Relaxed structures: P21/c Ba3As14(010) on Pbam Bi2Al4O9(100)

2 cells of Ba3As14(010) on 3 of Bi2Al4O9(100), with [101] along [01-1]; the film is strained by +1.4% and −1.8% in the plane and +0.2% along its normal. The learned potential PET-MAD placed the film on the substrate, for up to three pairs of terminations. DFT then relaxed up to 6 Å on each side of the interface, with the rest of the substrate held and the rest of the film rigid, and the same atoms of each slab alone.

The interface (60 Al, 112 As, 24 Ba, 30 Bi and 135 O atoms), relaxed in r2SCAN+rVV10:
361
Lattice="5.6766 8.1016 0 -11.3532 8.1016 0 0 0 64" pbc="T T F"
Bi 0.001 1.065 7.217
Bi -5.675 9.166 7.217
Bi 0.001 9.166 7.217
O -5.676 7.503 8.43
O 0.001 7.503 8.43
O -5.676 15.604 8.43
O -1.372 1.779 8.546
O -9.983 9.891 8.541
O -7.049 9.881 8.546
O -4.306 9.891 8.541
O -1.372 9.881 8.546
O 1.371 9.891 8.541
O -8.516 7.452 8.632
O -2.84 7.452 8.632
O 2.837 7.452 8.632
Al -2.839 2.262 9.314
Al -8.516 10.364 9.314
Al -2.839 10.364 9.314
Al -9.917 7.83 9.595
Al -7.113 7.832 9.592
Al -4.24 7.83 9.595
Al -1.436 7.832 9.592
Al 1.436 7.83 9.595
Al 4.241 7.832 9.592
O -2.839 3.84 9.935
O -8.516 11.942 9.935
O -2.839 11.942 9.935
O -8.52 9.054 10.635
O -2.843 9.054 10.635
O 2.834 9.054 10.635
O -0.001 0.478 10.668
O -7.126 6.402 10.738
O -4.228 6.399 10.737
O -1.449 6.402 10.738
O 1.448 6.399 10.737
O 4.227 6.402 10.738
O -5.678 8.58 10.668
O -0.001 8.58 10.668
O -4.228 14.501 10.737
Al -2.838 5.299 10.861
Al 2.839 5.299 10.861
Al -2.838 13.4 10.861
Bi 0 2.693 10.987
Bi -5.677 10.794 10.987
Bi 0 10.794 10.987
Bi -5.677 6.749 12.262
Bi -0.001 6.749 12.262
Bi -5.677 14.851 12.262
O -5.676 4.592 12.449
O 0 4.592 12.449
Al -8.516 9.42 12.406
Al -2.839 9.42 12.406
Al 2.837 9.42 12.406
O -5.677 12.694 12.449
O -2.839 4.758 12.529
O 2.838 4.758 12.529
O -2.839 12.86 12.529
O -1.408 2.356 12.582
O 1.406 2.356 12.585
O -7.085 10.458 12.582
O -4.27 10.458 12.585
O -1.408 10.458 12.582
O 1.406 10.458 12.585
Al -4.199 4.051 13.55
Al -1.477 4.051 13.55
Al 1.477 4.051 13.55
O -8.515 8.102 13.55
O -2.838 8.102 13.55
O 2.838 8.102 13.55
Al -7.154 12.152 13.55
Al -4.199 12.152 13.55
Al -1.477 12.152 13.55
O -7.098 5.721 14.524
O -4.256 5.721 14.524
O -1.421 5.721 14.524
O 1.421 5.721 14.524
O -7.098 13.822 14.524
O -4.256 13.822 14.524
O -2.838 3.345 14.607
O -8.515 11.447 14.607
O -2.838 11.447 14.607
O 0 3.497 14.652
Al -8.515 6.788 14.695
Al -2.838 6.788 14.695
Al 2.838 6.788 14.695
O -5.677 11.598 14.652
O 0 11.598 14.652
Bi 0 1.337 14.835
Bi -5.677 9.439 14.835
Bi 0 9.439 14.835
Bi -5.677 5.388 16.113
Bi 0 5.388 16.113
Bi -5.677 13.49 16.113
Al -2.838 2.737 16.253
O -8.515 7.396 16.34
O -2.838 7.396 16.34
O 2.838 7.396 16.34
O -5.677 7.547 16.296
O 0 7.547 16.296
Al -8.515 10.839 16.253
Al -2.838 10.839 16.253
O -5.677 15.649 16.296
O -1.421 1.67 16.424
O -9.932 9.771 16.424
O -7.098 9.771 16.424
O -4.256 9.771 16.424
O -1.421 9.771 16.424
O 1.421 9.771 16.424
O -2.838 4.051 17.398
O 2.838 4.051 17.398
Al -9.876 8.102 17.398
Al -7.154 8.102 17.398
Al -4.199 8.102 17.398
Al -1.477 8.102 17.398
Al 1.477 8.102 17.398
Al 4.199 8.102 17.398
O -2.838 12.152 17.398
O -7.098 6.432 18.371
O -4.256 6.432 18.371
O -1.421 6.432 18.371
O 1.421 6.432 18.371
O 4.256 6.432 18.371
O -4.256 14.533 18.371
O 0 0.554 18.499
Al -2.838 5.364 18.542
Al 2.838 5.364 18.542
O -5.677 8.656 18.499
O 0 8.656 18.499
O -8.515 8.807 18.455
O -2.838 8.807 18.455
O 2.838 8.807 18.455
Al -2.838 13.466 18.542
Bi 0 2.713 18.682
Bi -5.677 10.815 18.682
Bi 0 10.815 18.682
Bi -5.677 6.764 19.961
Bi 0 6.764 19.961
Bi -5.677 14.866 19.961
O -5.677 4.605 20.144
O 0 4.605 20.144
Al -8.515 9.415 20.101
Al -2.838 9.415 20.101
Al 2.838 9.415 20.101
O -5.677 12.707 20.144
O -2.838 4.757 20.188
O 2.838 4.757 20.188
O -2.838 12.858 20.188
O -1.421 2.381 20.272
O 1.421 2.381 20.272
O -7.098 10.482 20.272
O -4.256 10.482 20.272
O -1.421 10.482 20.272
O 1.421 10.482 20.272
Al -4.199 4.051 21.245
Al -1.477 4.051 21.245
Al 1.477 4.051 21.245
O -8.515 8.102 21.245
O -2.838 8.102 21.245
O 2.838 8.102 21.245
Al -7.154 12.152 21.245
Al -4.199 12.152 21.245
Al -1.477 12.152 21.245
O -7.102 5.742 22.238
O -4.267 5.732 22.237
O 1.408 5.73 22.197
O -1.411 5.757 22.225
O -8.515 11.438 22.242
O -4.282 13.837 22.164
O -7.077 13.85 22.22
O -2.83 3.352 22.27
O -2.834 11.424 22.275
O -0.015 3.517 22.354
Al -8.545 6.777 22.392
Al -2.85 6.783 22.392
Al 2.834 6.773 22.374
O -5.674 11.607 22.373
O -0.015 11.607 22.354
Bi -5.617 9.432 22.545
Bi -0.028 9.469 22.544
Bi -0.013 1.353 22.553
Bi -5.716 5.399 23.85
Bi 0.014 5.384 23.798
Bi -5.662 13.503 23.808
Al -2.802 2.812 23.931
Al -8.425 10.883 23.894
Al -2.806 10.892 23.948
O -5.647 7.591 24.046
O -7.13 9.685 24.002
O -1.46 1.662 24.099
O 2.776 7.151 24.141
O 0.072 7.616 24.101
O -1.446 9.745 24.144
O -4.166 9.755 24.117
O -9.902 9.9 24.059
O 1.45 9.864 24.051
O -5.64 15.753 24.098
O -8.662 7.117 24.174
O -2.814 7.207 24.184
O -8.15 12.357 24.752
O -2.761 4.252 24.891
O -2.719 12.354 24.87
Al 1.482 8.433 25.127
Al -9.886 8.467 25.149
Al -4.26 8.245 25.174
Al -1.338 8.237 25.215
Al -7.081 8.289 25.233
Al 4.273 8.285 25.246
Al 2.912 5.793 25.416
Al -2.817 5.83 25.488
Al -2.834 13.935 25.528
O -6.986 6.473 26.062
O -1.314 6.463 26.115
O 4.368 6.463 26.066
O -8.501 8.757 26.147
O 1.385 5.871 26.206
O -4.28 6.46 26.174
O 2.829 8.665 26.195
O -2.797 8.699 26.286
O -5.634 8.76 26.298
O 0.068 0.566 26.364
O 0.089 8.639 26.374
O -4.207 14.13 26.56
Bi 0.213 6.862 27.521
Bi -5.638 15.113 27.59
Bi -5.66 7.168 27.675
As -3.063 8.581 28.155
As -7.929 11.726 28.263
As -2.319 6.201 29.106
As -7.467 9.693 29.462
As 1.701 4.458 29.639
As -9.677 8.732 29.697
As -4.307 5.084 29.878
Ba -0.748 9.613 30.105
As 0.487 2.504 30.537
Ba -6.392 13.285 30.756
As -4.019 8.987 30.973
As -1.061 6.56 31.213
As -4.919 6.771 31.492
As -7.212 10.481 31.805
As 2.102 3.63 32.062
Ba -2.447 3.682 32.285
As 3.439 7.673 32.266
As -2.135 11.64 32.313
Ba -8.209 7.507 32.414
As -2.81 7.555 32.575
As 1.583 8.89 33.12
As -4.048 12.781 33.154
As -0.168 0.376 33.342
As -5.775 4.386 33.432
As 4.383 6.376 34.217
As -1.236 10.394 34.285
Ba 0.645 5.86 34.405
Ba -5.041 9.794 34.364
As -0.845 2.083 34.874
As -6.521 6.134 34.874
As -2.544 5.153 35.35
As -8.221 9.203 35.35
As 2.564 9.385 35.311
As -3.112 13.436 35.311
As 3.138 7.175 36.123
As -2.539 11.225 36.123
As -3.116 7.36 36.166
As -8.792 11.411 36.166
As -0.843 8.157 36.602
As -6.52 12.207 36.602
Ba -5.025 3.763 37.018
Ba -10.702 7.813 37.018
As -1.233 4.326 37.205
As -6.91 8.377 37.205
As -0.136 6.421 38.085
As -5.812 10.472 38.085
As 1.638 2.67 38.344
As -4.038 6.721 38.344
As 2.666 9.748 39.123
As -3.011 13.799 39.123
As -2.143 5.527 39.214
Ba 3.094 5.605 39.164
As -7.82 9.577 39.214
Ba -2.583 9.656 39.164
As 4.554 8.544 39.99
As -1.122 12.595 39.99
As 0.652 8.853 40.246
As -5.025 12.904 40.246
As -3.932 2.848 41.128
As -9.608 6.898 41.128
Ba -0.143 3.405 41.316
Ba -5.819 7.456 41.316
As 1.358 7.112 41.721
As -4.318 11.163 41.721
As 3.624 7.914 42.165
As -2.624 8.099 42.207
As -2.053 11.965 42.165
As -8.301 12.15 42.207
As -2.626 2.021 42.986
As -2.054 5.888 43.022
As -8.303 6.072 42.986
As -7.73 9.939 43.022
As -4.32 5.086 43.467
As -9.997 9.137 43.467
Ba -0.147 9.488 43.874
Ba -5.823 13.539 43.874
As 1.75 4.875 44.067
As -3.927 8.925 44.067
As 0.651 2.777 44.942
As -5.025 6.828 44.942
As -1.12 6.523 45.198
As -6.796 10.574 45.198
Ba -2.582 3.586 46.026
Ba -8.258 7.636 46.026
As 3.532 7.565 45.975
As -2.145 11.616 45.975
As -3.011 7.715 46.071
As -8.688 11.766 46.071
As 1.636 8.753 46.847
As -4.041 12.803 46.847
As -0.135 0.348 47.106
As -5.812 4.399 47.106
As 4.444 6.35 47.98
As -1.233 10.401 47.98
Ba 0.651 5.795 48.169
Ba -5.026 9.846 48.169
As -0.845 2.083 48.588
As -6.521 6.134 48.588
As 2.564 9.385 49.025
As -3.112 13.436 49.025
As -2.544 5.153 49.064
As -8.221 9.203 49.064
As 3.138 7.175 49.838
As -2.539 11.225 49.838
As -3.116 7.36 49.88
As -8.792 11.411 49.88
As -0.843 8.157 50.317
As -6.52 12.207 50.317
Ba -5.025 3.763 50.733
Ba -10.702 7.813 50.733
As -1.247 4.323 50.922
As -6.924 8.373 50.922
As -0.114 6.413 51.778
As -5.791 10.464 51.778
As 1.617 2.701 52.054
As -4.06 6.752 52.054
Ba 3.143 5.591 52.764
Ba -2.533 9.642 52.764
As -2.175 5.572 52.894
As -7.851 9.623 52.894
As 2.459 9.663 52.959
As -3.218 13.714 52.959
As 4.426 8.451 53.608
As -1.251 12.502 53.608
As 0.582 8.645 54.252
As -5.095 12.696 54.252
Ba -0.579 3.319 54.669
Ba -6.256 7.37 54.669
As 1.678 10.663 55.182
As -3.998 14.713 55.182
As 1.503 6.784 55.41
As -4.173 10.835 55.41
As 3.718 7.701 55.846
As -1.958 11.752 55.846
As -2.479 1.772 56.803
As -8.155 5.823 56.803

The strained slab of P21/c Ba3As14(010) alone (112 As and 24 Ba atoms), relaxed in r2SCAN+rVV10:
136
Lattice="5.6766 8.1016 0 -11.3532 8.1016 0 0 0 43.2" pbc="T T F"
As -2.541 7.857 7.374
As -8.213 11.901 7.37
As -1.983 5.701 8.314
As -7.659 9.748 8.319
As -4.206 4.813 8.725
As -9.883 8.861 8.725
As 1.643 4.615 9.004
As -4.033 8.668 9.016
Ba -0.622 9.414 9.476
Ba -6.302 13.463 9.475
As 0.584 2.595 9.942
As -5.088 6.645 9.95
As -1.244 6.457 10.564
As -6.927 10.51 10.569
As 2.454 3.604 11.254
As 3.481 7.63 11.303
As -3.214 7.651 11.259
As -2.196 11.681 11.305
Ba -2.552 3.604 11.354
Ba -8.229 7.652 11.354
As 1.59 8.8 12.151
As -4.088 12.85 12.152
As -0.16 0.384 12.391
As -5.836 4.434 12.392
As 4.401 6.376 13.269
As -1.275 10.426 13.269
Ba 0.615 5.792 13.426
Ba -5.061 9.842 13.426
As -0.865 2.105 13.878
As -6.542 6.156 13.878
As 2.543 9.407 14.315
As -3.133 13.458 14.315
As -2.565 5.175 14.354
As -8.242 9.225 14.354
As 3.117 7.197 15.128
As -2.56 11.247 15.128
As -3.136 7.382 15.17
As -8.813 11.433 15.17
As -0.864 8.179 15.607
As -6.54 12.229 15.607
Ba -5.046 3.784 16.023
Ba -10.723 7.835 16.023
As -1.254 4.348 16.209
As -6.931 8.399 16.209
As -0.157 6.443 17.09
As -5.833 10.493 17.09
As 1.617 2.692 17.349
As -4.059 6.743 17.349
As 2.645 9.77 18.127
As -3.032 13.821 18.127
As -2.164 5.548 18.218
Ba 3.073 5.627 18.168
As -7.84 9.599 18.218
Ba -2.603 9.678 18.168
As 4.533 8.566 18.994
As -1.143 12.617 18.994
As 0.631 8.875 19.25
As -5.045 12.926 19.25
As -3.953 2.869 20.132
As -9.629 6.92 20.132
Ba -0.163 3.427 20.32
Ba -5.84 7.478 20.32
As 1.338 7.134 20.725
As -4.339 11.185 20.725
As 3.603 7.936 21.169
As -2.645 8.121 21.211
As -2.074 11.987 21.169
As -8.322 12.172 21.211
As -2.647 2.043 21.99
As -2.074 5.91 22.026
As -8.323 6.093 21.99
As -7.751 9.961 22.026
As -4.341 5.108 22.471
As -10.018 9.159 22.471
Ba -0.167 9.51 22.878
Ba -5.844 13.56 22.878
As 1.729 4.897 23.071
As -3.948 8.947 23.071
As 0.63 2.799 23.946
As -5.046 6.85 23.946
As -1.141 6.545 24.202
As -6.817 10.596 24.202
Ba -2.602 3.607 25.03
As 3.511 7.587 24.98
Ba -8.279 7.658 25.03
As -2.166 11.638 24.98
As -3.032 7.737 25.075
As -8.709 11.788 25.075
As 1.615 8.774 25.851
As -4.062 12.825 25.851
As -0.156 0.37 26.11
As -5.833 4.42 26.11
As 4.423 6.372 26.984
As -1.254 10.423 26.984
Ba 0.63 5.817 27.173
Ba -5.047 9.868 27.173
As -0.865 2.105 27.592
As -6.542 6.156 27.592
As 2.543 9.407 28.029
As -3.133 13.458 28.029
As -2.565 5.175 28.068
As -8.242 9.225 28.068
As 3.117 7.197 28.842
As -2.56 11.247 28.842
As -3.136 7.382 28.884
As -8.813 11.433 28.884
As -0.864 8.179 29.321
As -6.54 12.229 29.321
Ba -5.046 3.784 29.737
Ba -10.723 7.835 29.737
As -1.268 4.345 29.927
As -6.945 8.395 29.927
As -0.135 6.435 30.782
As -5.812 10.486 30.782
As 1.596 2.723 31.059
As -4.08 6.774 31.059
Ba 3.122 5.613 31.769
Ba -2.554 9.664 31.769
As -2.195 5.594 31.899
As -7.872 9.645 31.899
As 2.438 9.685 31.963
As -3.239 13.736 31.963
As 4.405 8.473 32.612
As -1.272 12.524 32.612
As 0.561 8.667 33.256
As -5.115 12.718 33.256
Ba -0.6 3.341 33.673
Ba -6.277 7.392 33.673
As 1.658 10.685 34.187
As -4.019 14.735 34.187
As 1.482 6.806 34.414
As -4.194 10.857 34.414
As 3.697 7.723 34.85
As -1.979 11.774 34.85
As -2.499 1.794 35.807
As -8.176 5.845 35.807
